Relaxed surfaces of Cu2ZnSiS4 (I-42m)

Miller indices refer to the conventional cell with roughly a = 5.2 Å, c = 10.5 Å. A slab's termination, or an adsorbate's site, needn't be the most stable one. Unless it was free, the lattice is the bulk crystal's, which may come from another functional.

A (001) slab (4 Cu, 8 S, 2 Si and 2 Zn atoms), relaxed in r2SCAN+rVV10:
16
Lattice="5.205 0 0 0 5.205 0 0 0 24.5839" pbc="T T F"
Cu 0 2.603 8.055
S 1.575 1.243 8.34
S 3.63 3.962 8.34
Zn 0 0 9.635
Si 2.603 2.603 9.669
S 3.841 1.404 10.967
S 1.364 3.801 10.967
Cu 2.603 0 12.25
Cu 0 2.603 12.334
S 1.239 1.199 13.617
S 3.966 4.006 13.617
Si 0 0 14.915
Zn 2.603 2.603 14.949
S 4.178 1.359 16.244
S 1.027 3.846 16.244
Cu 2.603 0 16.529

A (001) slab with S4SiZn beyond the crystal's formula (10 Cu, 24 S, 6 Si and 6 Zn atoms), relaxed in r2SCAN+rVV10:
46
Lattice="5.205 0 0 0 10.4101 0 0 0 29.8059" pbc="T T F"
Cu 2.603 0 8.064
S 1.209 4.047 8.34
S 3.996 6.363 8.34
S 4.176 1.38 8.355
S 1.029 9.03 8.355
Si 0 0 9.637
Zn 2.586 2.721 9.573
Si 0 5.205 9.581
Zn 2.619 7.689 9.573
S 1.245 1.218 10.942
S 3.96 9.192 10.942
S 4 3.992 10.975
S 1.205 6.418 10.975
Cu 0.005 2.59 12.242
Cu 5.2 7.82 12.242
Cu 2.603 0 12.258
Cu 2.603 5.205 12.251
S 3.823 1.382 13.613
S 1.385 3.814 13.615
S 3.82 6.597 13.615
S 1.382 9.028 13.613
Zn 0 0 14.903
Si 2.603 2.6 14.903
Zn 0 5.205 14.903
Si 2.603 7.81 14.903
S 1.382 1.382 16.192
S 3.82 3.814 16.191
S 1.385 6.597 16.191
S 3.823 9.028 16.192
Cu 2.603 0 17.548
Cu 5.2 2.59 17.564
Cu 2.603 5.205 17.555
Cu 0.005 7.82 17.564
S 1.205 3.992 18.831
S 4 6.418 18.831
S 3.96 1.218 18.864
S 1.245 9.192 18.864
Si 0 0 20.169
Zn 2.619 2.721 20.233
Si 0 5.205 20.224
Zn 2.586 7.689 20.233
S 1.029 1.38 21.451
S 3.996 4.047 21.466
S 1.209 6.363 21.466
S 4.176 9.03 21.451
Cu 2.603 0 21.742

A (001) slab with Cu2S4 beyond the crystal's formula (10 Cu, 20 S, 4 Si and 4 Zn atoms), relaxed in r2SCAN+rVV10:
38
Lattice="5.205 0 0 0 10.4101 0 0 0 27.2369" pbc="T T F"
S 0.802 0.68 7.111
S 4.411 9.727 7.106
Cu 2.606 10.4 8.34
Cu 0.509 2.11 8.716
Cu 4.695 8.303 8.716
S 3.799 1.398 9.725
S 1.468 3.853 9.656
S 3.74 6.562 9.665
S 1.405 9.009 9.732
Zn 0.003 5.205 10.909
Zn 5.203 0 11.022
Si 2.592 2.648 11.002
Si 2.613 7.763 11.012
S 1.391 1.402 12.295
S 3.843 3.841 12.275
S 1.367 6.563 12.285
S 3.81 9.014 12.305
Cu 2.604 0.012 13.617
Cu 5.204 2.615 13.62
Cu 2.602 5.193 13.617
Cu 0.001 7.796 13.62
S 3.994 6.406 14.942
S 1.208 9.204 14.932
S 3.97 1.244 14.952
S 1.24 3.966 14.962
Si 0.01 0.045 16.225
Si 5.195 5.16 16.235
Zn 2.601 7.808 16.215
Zn 2.605 2.602 16.328
S 1.197 6.41 17.512
S 4.007 9.209 17.505
S 1.138 1.245 17.572
S 4.07 3.954 17.581
Cu 3.111 5.698 18.521
Cu 2.092 9.915 18.521
Cu 0.004 7.818 18.897
S 3.405 7.127 20.126
S 1.808 8.49 20.131
